Relaxed point defects in ZnAlPS (R3m)

Each is one defect in a periodic cell, named by the atoms that it adds and removes. Nearby atoms may have rearranged, and its site needn't be the most stable one. Unless it was free, the lattice is the bulk crystal's, which may come from another functional.

Be in place of one Al atom (Al11BeP12S12Zn12, charge +1), loosely relaxed in r2SCAN:
48
Lattice="-7.6941 2.2211 -6.256 -1.9235 -7.7738 -6.256 -9.6176 1.1105 6.256" pbc="T T T"
P -9.588 -5.512 -10.248
Al -9.643 -3.298 -9.456
S -3.842 -6.677 -7.154
S -9.646 -3.348 -7.155
S -5.764 -3.356 -7.138
S -13.499 -3.314 -7.135
S -7.763 -0.138 -6.999
Zn -15.35 -4.552 -6.328
Zn -3.873 -4.486 -6.251
Zn -7.745 2.109 -6.328
Zn -11.568 -4.387 -6.234
Zn -7.715 -4.365 -6.234
Zn -9.708 -1.188 -6.207
Zn -5.755 -1.171 -6.232
Zn -13.437 -1.127 -6.228
P -15.37 -4.416 -3.998
P -11.483 -4.432 -3.929
P -7.777 -4.438 -3.923
P -3.877 -4.423 -3.935
P -17.29 -1.058 -3.875
P -13.476 -1.057 -3.911
P -9.633 -1.078 -3.891
P -5.767 -1.1 -3.909
P -11.563 2.262 -3.932
Be -9.63 -5.295 -3.364
Al -13.422 -5.518 -3.214
Al -5.824 -5.503 -3.19
Al -15.362 -2.216 -3.183
Al -11.545 -2.217 -3.2
Al -7.706 -2.225 -3.227
Al -3.844 -2.211 -3.165
Al -5.738 1.145 -3.236
Al -9.618 1.169 -3.231
Al -13.413 1.13 -3.06
S -9.614 -6.27 -1.445
S -11.562 -2.256 -0.879
S -7.666 -2.179 -0.857
S -3.857 -2.227 -0.857
S -9.637 1.148 -0.883
S -5.707 1.176 -0.896
S -13.38 0.984 -0.785
Zn -7.658 0.1 -0.566
Zn -3.823 -0.022 -0.006
Zn -11.491 -0.074 0.053
Zn -9.629 -2.838 0.159
P -11.515 -0.001 2.371
P -7.697 0.27 2.985
Al -9.648 -1.082 3.258

Be in place of one Al atom (Al11BeP12S12Zn12, atomic moments summing to 0.6 μB), loosely relaxed in r2SCAN:
48
Lattice="-7.6941 2.2211 -6.256 -1.9235 -7.7738 -6.256 -9.6176 1.1105 6.256" pbc="T T T"
P -9.602 -5.548 -10.215
Al -9.625 -3.33 -9.433
S -3.829 -6.665 -7.128
S -13.447 -3.343 -7.1
S -9.604 -3.333 -7.13
S -5.785 -3.346 -7.114
S -7.68 0.009 -7.126
Zn -15.435 -4.417 -6.288
Zn -13.477 -1.122 -6.257
Zn -9.608 -1.12 -6.269
Zn -11.523 -4.46 -6.217
Zn -7.712 -4.462 -6.207
P -15.367 -4.455 -3.943
P -11.403 -4.508 -3.892
P -7.797 -4.507 -3.877
P -3.872 -4.445 -3.937
P -17.31 -1.089 -3.944
P -13.47 -1.118 -3.922
P -9.616 -1.113 -3.935
P -5.782 -1.137 -3.94
P -11.541 2.217 -3.933
Al -5.825 -5.564 -3.152
Al -13.416 -5.541 -3.185
Al -11.544 -2.268 -3.187
Al -7.727 -2.268 -3.154
Al -15.405 -2.233 -3.173
Al -3.852 -2.227 -3.171
Al -13.504 1.125 -3.185
Al -9.612 1.111 -3.179
Al -5.77 1.098 -3.178
Be -9.654 -5.573 -3.116
S -9.591 -5.536 -0.977
S -11.537 -2.225 -0.874
S -3.837 -2.223 -0.869
S -13.459 1.115 -0.872
S -9.61 1.106 -0.874
S -5.758 1.111 -0.875
S -7.691 -2.206 -0.846
Zn -11.475 -6.63 -0.048
Zn -9.62 -3.379 -0.033
Zn -13.465 -3.336 -0.018
Zn -15.382 -0.007 -0.021
Zn -11.544 -0.007 -0.026
Zn -7.691 0.014 0.043
Zn -3.844 0 -0.012
P -11.526 0.004 2.313
P -7.677 0.149 2.367
Al -9.578 -1.078 3.073

Be in place of one Al atom (Al23BeP24S24Zn24, charge -1), relaxed in r2SCAN:
96
Lattice="11.5411 6.6633 0 11.5411 -6.6633 0 -3.847 4.4422 -12.5119" pbc="T T T"
P 7.697 -2.219 -10.184
P 1.933 1.114 -10.196
P 5.77 1.113 -10.204
P 9.618 1.109 -10.184
P 13.465 1.113 -10.181
P -0.003 4.445 -10.179
P 3.849 4.439 -10.199
P 7.697 4.447 -10.175
P 11.54 4.441 -10.184
P 15.391 4.44 -10.182
P 5.772 7.781 -10.185
P 9.617 7.775 -10.182
Al 3.855 0.003 -9.43
Al 7.688 0.003 -9.426
Al 11.541 0 -9.42
Al -1.923 3.331 -9.416
Al 1.928 3.33 -9.434
Al 5.769 3.327 -9.435
Al 9.618 3.329 -9.425
Al 13.467 3.334 -9.427
Al 17.316 3.335 -9.415
Al 3.85 6.657 -9.439
Al 7.694 6.669 -9.419
Al 11.551 6.668 -9.439
S 9.614 -3.332 -7.119
S 3.855 -0.005 -7.123
S 7.688 -0.002 -7.126
S 11.533 -0.005 -7.115
S 15.385 -0.008 -7.131
S 1.927 3.325 -7.127
S 5.769 3.334 -7.128
S 9.615 3.335 -7.119
S 13.463 3.327 -7.121
S 17.31 3.33 -7.117
S 7.693 6.672 -7.115
S 11.547 6.659 -7.131
Zn 5.774 -1.119 -6.182
Zn 9.603 -1.115 -6.186
Zn 13.458 -1.115 -6.247
Zn -0.009 2.221 -6.247
Zn 3.85 2.213 -6.246
Zn 7.689 2.211 -6.245
Zn 11.537 2.216 -6.245
Zn 15.393 2.216 -6.245
Zn 19.232 2.23 -6.179
Zn 5.771 5.552 -6.244
Zn 9.614 5.556 -6.245
Zn 13.473 5.551 -6.248
P 11.537 -4.438 -3.919
P 5.885 -1.176 -3.868
P 9.501 -1.174 -3.87
P 13.451 -1.115 -3.918
P 17.315 -1.099 -3.914
P 3.859 2.212 -3.918
P 7.694 2.22 -3.918
P 11.532 2.213 -3.917
P 15.393 2.224 -3.916
P 19.236 2.354 -3.866
P 9.619 5.567 -3.915
P 13.479 5.551 -3.917
Be 7.699 -2.22 -3.151
Al 11.485 -2.2 -3.189
Al 15.388 -2.223 -3.176
Al 1.921 1.114 -3.178
Al 5.784 1.051 -3.19
Al 9.608 1.054 -3.191
Al 13.47 1.112 -3.179
Al 17.359 1.147 -3.189
Al 21.115 1.15 -3.189
Al 7.698 4.439 -3.176
Al 11.544 4.442 -3.174
Al 15.445 4.462 -3.187
S 7.695 -2.22 -0.979
S 11.538 -2.219 -0.869
S 15.39 -2.222 -0.865
S 1.926 1.107 -0.865
S 5.776 1.106 -0.871
S 9.614 1.109 -0.873
S 13.462 1.106 -0.867
S 17.309 1.116 -0.871
S 21.156 1.112 -0.871
S 7.693 4.446 -0.863
S 11.544 4.441 -0.864
S 15.392 4.439 -0.868
Zn 5.829 -3.297 -0.037
Zn 9.564 -3.301 -0.043
Zn 13.453 -3.329 -0.007
Zn 7.695 -0.065 -0.039
Zn 3.855 -0.005 -0.004
Zn 11.53 -0.002 -0.001
Zn 15.397 0.003 -0.009
Zn 19.231 0.01 -0.006
Zn 23.07 0.007 -0.007
Zn 5.772 3.319 -0.006
Zn 9.618 3.322 -0.007
Zn 13.476 3.329 -0.006

Cu in place of one Zn atom (Al12CuP12S12Zn11, atomic moments summing to 0.7 μB), relaxed in r2SCAN:
48
Lattice="-7.6941 2.2211 -6.256 -1.9235 -7.7738 -6.256 -9.6176 1.1105 6.256" pbc="T T T"
P -9.613 -5.549 -10.252
Al -9.619 -3.329 -9.455
S -3.839 -6.672 -7.079
S -9.623 -3.361 -7.136
S -13.457 -3.333 -7.112
S -5.781 -3.339 -7.108
S -7.706 0.014 -7.081
Zn -3.857 -4.458 -6.261
Zn -13.464 -1.114 -6.251
Zn -9.616 -1.128 -6.273
Zn -5.797 -1.111 -6.265
Zn -11.545 -4.455 -6.244
Zn -7.709 -4.45 -6.244
Zn -15.389 -4.438 -6.248
P -11.542 -4.45 -3.905
P -15.378 -4.442 -3.911
P -7.706 -4.448 -3.901
P -3.858 -4.438 -3.926
P -17.307 -1.104 -3.916
P -13.466 -1.111 -3.917
P -9.622 -1.126 -3.933
P -5.772 -1.122 -3.93
P -11.56 2.224 -3.935
Al -5.771 -5.554 -3.162
Al -15.39 -2.221 -3.156
Al -11.544 -2.224 -3.163
Al -7.694 -2.22 -3.161
Al -3.845 -2.219 -3.169
Al -13.47 1.109 -3.159
Al -9.626 1.107 -3.225
Al -5.77 1.107 -3.201
Al -13.463 -5.558 -3.134
Al -9.628 -5.561 -3.121
S -11.538 -2.217 -0.857
S -7.69 -2.219 -0.855
S -3.846 -2.221 -0.862
S -13.463 1.111 -0.853
S -9.605 1.118 -0.896
S -5.797 1.118 -0.881
S -9.627 -5.562 -0.801
Zn -9.622 -3.34 0.001
Zn -11.538 0.002 -0.003
Zn -7.708 -0.003 0.008
Zn -3.861 0.012 -0.019
P -11.534 0.001 2.339
P -7.701 0.001 2.347
Al -9.619 -1.11 3.121
Cu -9.626 1.11 6.197

Cu in place of one Zn atom (Al24CuP24S24Zn23, charge -1), relaxed in r2SCAN:
96
Lattice="11.5411 6.6633 0 11.5411 -6.6633 0 -3.847 4.4422 -12.5119" pbc="T T T"
P 7.695 -2.219 -10.254
P 1.923 1.112 -10.181
P 5.775 1.109 -10.186
P 9.614 1.111 -10.186
P 13.464 1.11 -10.18
P -0.002 4.44 -10.189
P 3.848 4.445 -10.183
P 7.695 4.445 -10.182
P 11.543 4.444 -10.182
P 15.393 4.444 -10.19
P 5.772 7.781 -10.187
P 9.619 7.782 -10.186
Al 7.696 -0.044 -9.452
Al -1.961 3.357 -9.45
Al 17.352 3.357 -9.453
Al 3.854 -0.002 -9.438
Al 11.535 -0.005 -9.439
Al 1.919 3.336 -9.435
Al 5.773 3.325 -9.437
Al 9.619 3.326 -9.436
Al 13.475 3.336 -9.438
Al 3.856 6.669 -9.435
Al 7.696 6.672 -9.439
Al 11.535 6.669 -9.433
S 9.619 -3.335 -7.127
S 3.845 -0.003 -7.126
S 7.693 0.003 -7.129
S 11.538 -0.002 -7.126
S 15.385 -0.002 -7.123
S 1.921 3.326 -7.125
S 5.772 3.331 -7.126
S 9.617 3.334 -7.125
S 13.465 3.332 -7.128
S 17.307 3.331 -7.13
S 7.696 6.664 -7.127
S 11.542 6.664 -7.123
Zn 5.775 -1.115 -6.26
Zn 9.608 -1.116 -6.259
Zn 13.459 -1.117 -6.255
Zn 3.845 2.218 -6.254
Zn 7.696 2.215 -6.255
Zn 11.541 2.218 -6.255
Zn 15.392 2.222 -6.257
Zn 19.231 2.227 -6.26
Zn 5.773 5.552 -6.255
Zn -0.011 2.221 -6.241
Zn 9.617 5.554 -6.242
Zn 13.461 5.552 -6.242
P 11.542 -4.448 -3.914
P 5.769 -1.109 -3.927
P 9.618 -1.11 -3.926
P 13.462 -1.111 -3.924
P 17.314 -1.109 -3.924
P 3.852 2.226 -3.926
P 7.695 2.226 -3.923
P 11.542 2.216 -3.928
P 15.387 2.224 -3.925
P 19.232 2.224 -3.93
P 9.624 5.558 -3.915
P 13.459 5.558 -3.915
Al 7.692 -2.221 -3.173
Al 11.539 -2.23 -3.169
Al 15.391 -2.22 -3.168
Al 5.773 1.112 -3.172
Al 9.619 1.109 -3.17
Al 13.465 1.109 -3.169
Al 17.312 1.115 -3.171
Al 7.703 4.448 -3.166
Al 15.382 4.447 -3.171
Al 1.93 1.114 -3.135
Al 21.154 1.115 -3.136
Al 11.542 4.436 -3.136
S 7.687 -2.22 -0.87
S 11.532 -2.227 -0.868
S 15.384 -2.225 -0.866
S 1.9 1.094 -0.863
S 5.773 1.113 -0.869
S 9.615 1.111 -0.867
S 13.463 1.106 -0.866
S 17.306 1.114 -0.868
S 21.184 1.096 -0.863
S 7.694 4.449 -0.866
S 15.382 4.446 -0.869
S 11.542 4.466 -0.864
Zn 9.605 -3.383 -0.015
Zn 13.448 -3.385 -0.015
Zn 3.809 0.022 -0.016
Zn 7.691 -0.001 -0.004
Zn 11.536 -0.008 -0.004
Zn 15.385 -0.004 -0.003
Zn 19.274 0.032 -0.019
Zn 5.774 3.335 -0.003
Zn 17.297 3.338 -0.004
Zn 9.655 3.362 -0.017
Zn 13.427 3.354 -0.014
Cu 11.534 6.656 -0.016

Mg in place of one Al atom (Al11MgP12S12Zn12, charge +1), relaxed in r2SCAN:
48
Lattice="-7.6941 2.2211 -6.256 -1.9235 -7.7738 -6.256 -9.6176 1.1105 6.256" pbc="T T T"
P -9.628 -5.534 -10.229
Al -9.619 -3.32 -9.459
S -9.659 -3.376 -7.158
S -13.552 -3.283 -7.181
S -5.707 -3.344 -7.174
S -3.841 -6.701 -7.142
S -7.785 -0.211 -6.957
Zn -15.336 -4.588 -6.297
Zn -3.851 -4.508 -6.256
Zn -11.641 -4.37 -6.316
Zn -7.669 -4.338 -6.322
Zn -13.437 -1.11 -6.254
Zn -7.77 2.04 -6.296
Zn -9.741 -1.224 -6.194
Zn -5.727 -1.181 -6.221
P -15.42 -4.401 -3.983
P -11.774 -4.291 -4.035
P -7.52 -4.296 -4.041
P -3.81 -4.418 -3.944
P -17.278 -1.089 -3.887
P -9.639 -1.098 -3.882
P -13.489 -0.995 -3.944
P -5.72 -1.047 -3.902
P -11.568 2.262 -3.922
Mg -9.649 -5.15 -3.425
Al -13.514 -5.534 -3.194
Al -5.742 -5.498 -3.217
Al -15.328 -2.2 -3.205
Al -11.6 -2.158 -3.208
Al -7.65 -2.155 -3.239
Al -3.827 -2.212 -3.166
Al -9.643 1.147 -3.215
Al -5.765 1.173 -3.215
Al -13.404 1.132 -3.02
S -9.628 -6.396 -1.321
S -11.551 -2.273 -0.892
S -7.666 -2.163 -0.871
S -3.853 -2.231 -0.861
S -9.65 1.142 -0.869
S -5.705 1.175 -0.878
S -13.331 0.953 -0.753
Zn -7.662 0.113 -0.538
Zn -3.819 -0.035 0.007
Zn -11.465 -0.109 0.093
Zn -9.618 -2.845 0.151
P -11.491 -0.014 2.402
P -7.711 0.147 3.075
Al -9.664 -1.149 3.306

Mg in place of one Al atom (Al23MgP24S24Zn24, charge -1), relaxed in r2SCAN:
96
Lattice="11.5411 6.6633 0 11.5411 -6.6633 0 -3.847 4.4422 -12.5119" pbc="T T T"
Zn 1.927 1.113 -12.497
Zn 5.755 1.112 -12.493
Zn 3.844 4.426 -12.489
P 7.699 -2.224 -10.19
P 1.903 1.104 -10.164
P 5.78 1.097 -10.16
P 9.621 1.098 -10.194
P 13.475 1.115 -10.195
P -0.005 4.441 -10.198
P 7.696 4.43 -10.199
P 11.534 4.44 -10.183
P 15.388 4.439 -10.197
P 3.844 4.451 -10.153
P 5.769 7.776 -10.191
P 9.611 7.763 -10.192
Al 3.838 -0.002 -9.439
Al 7.701 -0.009 -9.416
Al 11.555 -0.001 -9.447
Al -1.922 3.322 -9.435
Al 1.916 3.33 -9.432
Al 5.772 3.324 -9.432
Al 9.615 3.317 -9.437
Al 13.466 3.333 -9.438
Al 17.314 3.333 -9.434
Al 7.688 6.648 -9.447
Al 3.851 6.667 -9.42
Al 11.531 6.657 -9.419
S 11.565 0.008 -7.152
S 7.688 6.627 -7.152
S 9.61 -3.34 -7.139
S 3.819 0.012 -7.144
S 7.704 -0.012 -7.123
S 15.389 0.004 -7.119
S 1.913 3.329 -7.127
S 5.771 3.321 -7.128
S 9.615 3.321 -7.132
S 13.467 3.332 -7.134
S 17.312 3.334 -7.137
S 11.525 6.659 -7.119
Zn 5.744 -1.095 -6.259
Zn 9.647 -1.113 -6.259
Zn 13.466 -1.115 -6.253
Zn 11.547 2.217 -6.257
Zn 19.223 2.182 -6.262
Zn 5.767 5.54 -6.251
Zn 13.453 5.555 -6.253
Zn -0.018 2.224 -6.248
Zn 3.837 2.222 -6.249
Zn 7.694 2.204 -6.246
Zn 15.395 2.226 -6.249
Zn 9.608 5.54 -6.249
P 5.688 -1.067 -3.964
P 9.703 -1.066 -3.965
P 19.233 2.118 -3.968
P 11.531 -4.44 -3.92
P 13.489 -1.103 -3.925
P 17.307 -1.142 -3.924
P 3.826 2.238 -3.921
P 7.694 2.207 -3.919
P 11.566 2.235 -3.927
P 15.398 2.226 -3.923
P 9.624 5.521 -3.923
P 13.441 5.559 -3.926
Al 11.551 -2.201 -3.197
Al 15.388 -2.222 -3.175
Al 1.913 1.113 -3.181
Al 5.745 1.101 -3.197
Al 9.646 1.102 -3.199
Al 13.481 1.114 -3.18
Al 17.328 1.085 -3.196
Al 21.142 1.085 -3.198
Al 7.696 4.424 -3.184
Al 11.545 4.437 -3.177
Al 15.38 4.464 -3.196
Mg 7.697 -2.227 -3.145
S 11.536 -2.23 -0.878
S 15.389 -2.223 -0.866
S 1.923 1.106 -0.869
S 5.776 1.112 -0.877
S 9.61 1.111 -0.878
S 13.457 1.101 -0.868
S 17.305 1.108 -0.876
S 21.159 1.11 -0.878
S 7.697 4.442 -0.875
S 11.542 4.437 -0.869
S 15.385 4.438 -0.878
S 7.69 -2.224 -0.728
Zn 13.451 -3.329 -0.017
Zn 3.857 -0.007 -0.02
Zn 11.522 -0.012 -0.023
Zn 15.39 0.001 -0.006
Zn 19.232 0.005 -0.019
Zn 23.071 0.002 -0.012
Zn 5.778 3.324 -0.018
Zn 9.615 3.322 -0.014
Zn 13.471 3.327 -0.013

Mg in place of one Al atom (Al23MgP24S24Zn24, atomic moments summing to 0.5 μB), relaxed in r2SCAN:
96
Lattice="11.5411 6.6633 0 11.5411 -6.6633 0 -3.847 4.4422 -12.5119" pbc="T T T"
Zn 1.92 1.116 -12.486
Zn 5.762 1.104 -12.48
Zn 9.612 1.107 -12.51
Zn 3.833 4.43 -12.478
Zn 11.535 4.441 -12.502
Zn 15.383 4.443 -12.51
Zn 19.228 4.44 -12.508
Zn 5.758 7.773 -12.503
Zn 9.622 7.77 -12.51
P 7.696 -2.222 -10.178
P 1.906 1.107 -10.159
P 5.777 1.1 -10.152
P 9.617 1.102 -10.182
P 13.471 1.117 -10.182
P -0.005 4.441 -10.188
P 7.69 4.433 -10.187
P 11.533 4.443 -10.172
P 15.385 4.441 -10.182
P 5.765 7.778 -10.175
P 9.614 7.766 -10.181
P 3.842 4.449 -10.148
Al 3.837 0.001 -9.429
Al 7.697 -0.006 -9.414
Al 11.549 -0.001 -9.449
Al -1.923 3.325 -9.436
Al 1.915 3.331 -9.423
Al 5.768 3.326 -9.421
Al 9.612 3.322 -9.434
Al 13.461 3.335 -9.43
Al 17.311 3.335 -9.426
Al 3.846 6.665 -9.417
Al 7.688 6.652 -9.445
Al 11.533 6.661 -9.412
S 9.614 -3.337 -7.134
S 3.815 0.015 -7.133
S 7.697 -0.008 -7.116
S 11.56 0.011 -7.15
S 15.386 0.011 -7.115
S 1.909 3.337 -7.117
S 5.765 3.327 -7.114
S 9.607 3.325 -7.127
S 13.459 3.333 -7.123
S 17.307 3.332 -7.124
S 7.686 6.629 -7.147
S 11.522 6.662 -7.11
Zn 5.738 -1.094 -6.27
Zn 9.639 -1.109 -6.308
Zn 13.464 -1.107 -6.264
Zn -0.012 2.224 -6.253
Zn 3.831 2.227 -6.25
Zn 7.687 2.213 -6.253
Zn 11.534 2.223 -6.273
Zn 15.385 2.228 -6.25
Zn 19.229 2.186 -6.3
Zn 5.761 5.548 -6.259
Zn 9.606 5.543 -6.256
Zn 13.452 5.554 -6.254
P 5.699 -1.065 -3.97
P 9.748 -1.065 -3.999
P 19.261 2.1 -3.994
P 11.539 -4.449 -3.922
P 13.483 -1.094 -3.931
P 17.311 -1.107 -3.927
P 3.829 2.245 -3.918
P 7.676 2.215 -3.921
P 11.539 2.207 -3.936
P 15.391 2.238 -3.919
P 9.618 5.515 -3.925
P 13.44 5.545 -3.924
Al 11.567 -2.231 -3.158
Al 15.38 -2.212 -3.157
Al 1.915 1.107 -3.166
Al 5.73 1.106 -3.176
Al 9.59 1.113 -3.153
Al 13.464 1.118 -3.163
Al 17.306 1.12 -3.16
Al 21.163 1.074 -3.169
Al 7.683 4.436 -3.164
Al 11.529 4.43 -3.156
Al 15.378 4.472 -3.174
Mg 7.671 -2.223 -3.112
S 11.541 -2.228 -0.861
S 15.386 -2.221 -0.859
S 1.92 1.105 -0.864
S 5.767 1.114 -0.867
S 9.607 1.111 -0.857
S 13.458 1.107 -0.864
S 17.303 1.111 -0.859
S 21.16 1.101 -0.864
S 7.689 4.442 -0.865
S 11.536 4.432 -0.859
S 15.383 4.441 -0.868
S 7.698 -2.226 -0.718
Zn 3.852 -0.005 -0.004
Zn 11.529 -0.005 -0.004
Zn 5.771 3.326 0.001

Si in place of one P atom (Al12P11S12SiZn12, charge +1, atomic moments summing to 0.9 μB), relaxed in r2SCAN:
48
Lattice="-7.6941 2.2211 -6.256 -1.9235 -7.7738 -6.256 -9.6176 1.1105 6.256" pbc="T T T"
Si -9.576 -5.526 -10.193
Al -9.681 -3.208 -9.436
S -3.851 -6.653 -7.114
S -13.462 -3.328 -7.123
S -9.613 -3.325 -7.133
S -5.775 -3.342 -7.134
S -7.685 -0.015 -7.118
Zn -15.369 -4.456 -6.269
Zn -11.537 -4.418 -6.266
Zn -7.699 -4.449 -6.274
Zn -9.63 -1.11 -6.265
P -3.898 -4.398 -3.957
P -5.759 -1.174 -3.961
P -15.374 -4.436 -3.941
P -11.539 -4.427 -3.936
P -7.708 -4.448 -3.939
P -17.304 -1.106 -3.939
P -13.465 -1.11 -3.939
P -9.604 -1.124 -3.934
P -11.554 2.246 -3.942
Al -9.624 -5.557 -3.196
Al -13.452 -5.55 -3.179
Al -5.784 -5.53 -3.166
Al -15.391 -2.223 -3.172
Al -11.553 -2.217 -3.168
Al -7.683 -2.239 -3.166
Al -3.838 -2.213 -3.171
Al -5.691 0.998 -3.191
Al -13.471 1.1 -3.171
Al -9.737 1.051 -3.118
S -9.588 -5.538 -0.871
S -11.531 -2.204 -0.869
S -7.69 -2.225 -0.867
S -3.842 -2.222 -0.868
S -13.448 1.11 -0.872
S -5.766 1.109 -0.886
S -9.599 1.124 -0.844
Zn -13.46 -3.308 -0.024
Zn -9.621 -3.311 -0.011
Zn -5.772 -3.334 -0.012
Zn -15.365 -0.02 -0.029
Zn -11.544 0.002 0.003
Zn -7.674 -0.013 -0.017
Zn -3.856 -0.014 -0.017
P -11.532 0.006 2.334
P -7.683 -0.006 2.315
Al -9.61 -1.104 3.073
Zn -9.593 1.116 6.053

Si in place of one P atom (Al12P11S12SiZn12, charge +3), relaxed in r2SCAN:
48
Lattice="-7.6941 2.2211 -6.256 -1.9235 -7.7738 -6.256 -9.6176 1.1105 6.256" pbc="T T T"
Al -9.578 -3.261 -9.207
Si -9.466 -5.705 -8.908
S -3.888 -6.637 -7.178
S -7.776 -6.458 -7.242
S -13.461 -3.318 -7.137
S -5.717 -3.339 -7.148
S -7.678 0.022 -7.133
S -9.556 -3.089 -6.942
Zn -15.354 -4.454 -6.314
Zn -7.644 -4.253 -6.194
Zn -11.496 -4.202 -6.237
Zn -9.654 -0.909 -6.211
P -15.451 -4.457 -4.003
P -11.568 -4.479 -3.954
P -5.725 -1.334 -4.024
P -13.485 -1.146 -3.955
P -11.636 2.273 -4.012
P -3.787 -4.554 -3.922
P -7.689 -4.461 -3.909
P -17.32 -1.164 -3.924
P -9.625 -1.199 -3.919
Al -13.524 -5.553 -3.262
Al -5.608 0.796 -3.305
Al -9.616 -5.548 -3.221
Al -5.757 -5.525 -3.159
Al -15.398 -2.251 -3.184
Al -11.594 -2.276 -3.201
Al -3.799 -2.338 -3.182
Al -10.079 0.853 -3.157
Al -13.532 1.07 -3.239
Al -7.676 -2.263 -3.146
S -9.172 1.46 -1.186
S -9.572 -5.513 -0.896
S -11.524 -2.256 -0.893
S -7.692 -2.206 -0.865
S -3.893 -2.196 -0.887
S -13.452 1.123 -0.93
Zn -15.371 -0.016 -0.089
Zn -3.792 -0.042 -0.062
Zn -13.443 -3.336 0.012
Zn -9.614 -3.307 0.016
Zn -5.801 -3.342 -0.011
Zn -7.601 -0.053 0
Zn -11.939 -0.248 0.122
P -11.545 -0.03 2.344
P -7.73 0.002 2.297
Al -9.614 -1.166 3.034
Zn -9.6 1.158 5.601

Si in place of one P atom (Al24P23S24SiZn24, charge -1), relaxed in r2SCAN:
96
Lattice="11.5411 6.6633 0 11.5411 -6.6633 0 -3.847 4.4422 -12.5119" pbc="T T T"
Zn 5.768 1.096 -12.498
Zn 9.615 1.094 -12.501
Zn -0.017 4.443 -12.501
Zn 3.845 4.441 -12.51
Zn 7.689 4.436 -12.505
Zn 15.398 4.447 -12.499
Zn 19.225 4.444 -12.503
Zn 1.926 7.774 -12.507
Zn 5.779 7.776 -12.498
Zn 9.596 7.781 -12.502
Zn 13.46 7.773 -12.506
Si 7.695 -2.218 -10.196
P 1.93 1.109 -10.177
P 5.768 1.143 -10.173
P 9.627 1.145 -10.173
P 13.454 1.105 -10.178
P 0.03 4.431 -10.174
P 3.848 4.444 -10.182
P 11.543 4.442 -10.182
P 15.359 4.436 -10.175
P 7.695 4.451 -10.178
P 5.747 7.754 -10.172
P 9.64 7.758 -10.175
Al 3.864 -0.005 -9.444
Al 7.7 0.009 -9.427
Al 11.527 -0.012 -9.438
Al -1.917 3.332 -9.425
Al 1.938 3.331 -9.432
Al 5.77 3.346 -9.435
Al 9.623 3.346 -9.434
Al 13.455 3.327 -9.435
Al 17.307 3.33 -9.431
Al 3.837 6.655 -9.433
Al 7.696 6.679 -9.443
Al 11.549 6.654 -9.436
S 9.648 -3.352 -7.096
S 3.863 -0.007 -7.131
S 7.693 0.033 -7.096
S 11.53 -0.008 -7.125
S 15.377 -0.001 -7.121
S 1.935 3.326 -7.121
S 5.776 3.345 -7.124
S 9.613 3.344 -7.122
S 13.458 3.326 -7.124
S 17.276 3.315 -7.104
S 7.688 6.673 -7.13
S 11.554 6.653 -7.125
Zn 5.792 -1.125 -6.265
Zn 9.597 -1.122 -6.266
Zn 13.453 -1.112 -6.259
Zn 3.864 2.213 -6.273
Zn 11.53 2.215 -6.274
Zn 19.225 2.241 -6.28
Zn 13.484 5.547 -6.262
Zn 5.766 5.562 -6.258
Zn 9.61 5.564 -6.264
Zn 0.013 2.211 -6.247
Zn 7.691 2.228 -6.244
Zn 15.379 2.217 -6.239
P 11.551 -4.442 -3.917
P 5.772 -1.105 -3.926
P 9.618 -1.112 -3.927
P 13.465 -1.113 -3.925
P 17.314 -1.102 -3.924
P 3.861 2.227 -3.943
P 7.699 2.232 -3.913
P 11.539 2.212 -3.944
P 15.378 2.221 -3.909
P 19.228 2.229 -3.944
P 9.617 5.557 -3.931
P 13.471 5.552 -3.929
Al 7.694 -2.221 -3.175
Al 11.541 -2.223 -3.168
Al 15.393 -2.221 -3.175
Al 1.942 1.115 -3.18
Al 5.776 1.114 -3.172
Al 9.62 1.107 -3.174
Al 13.458 1.106 -3.169
Al 17.313 1.119 -3.173
Al 21.15 1.121 -3.186
Al 11.543 4.432 -3.187
Al 15.392 4.445 -3.168
Al 7.698 4.45 -3.165
S 7.691 -2.221 -0.869
S 11.539 -2.225 -0.864
S 15.388 -2.222 -0.87
S 1.942 1.118 -0.9
S 5.767 1.11 -0.867
S 9.617 1.107 -0.87
S 13.458 1.107 -0.868
S 17.31 1.11 -0.869
S 21.137 1.123 -0.904
S 7.698 4.447 -0.864
S 11.535 4.422 -0.905
S 15.383 4.44 -0.865
Zn 15.384 -0.001 0.001
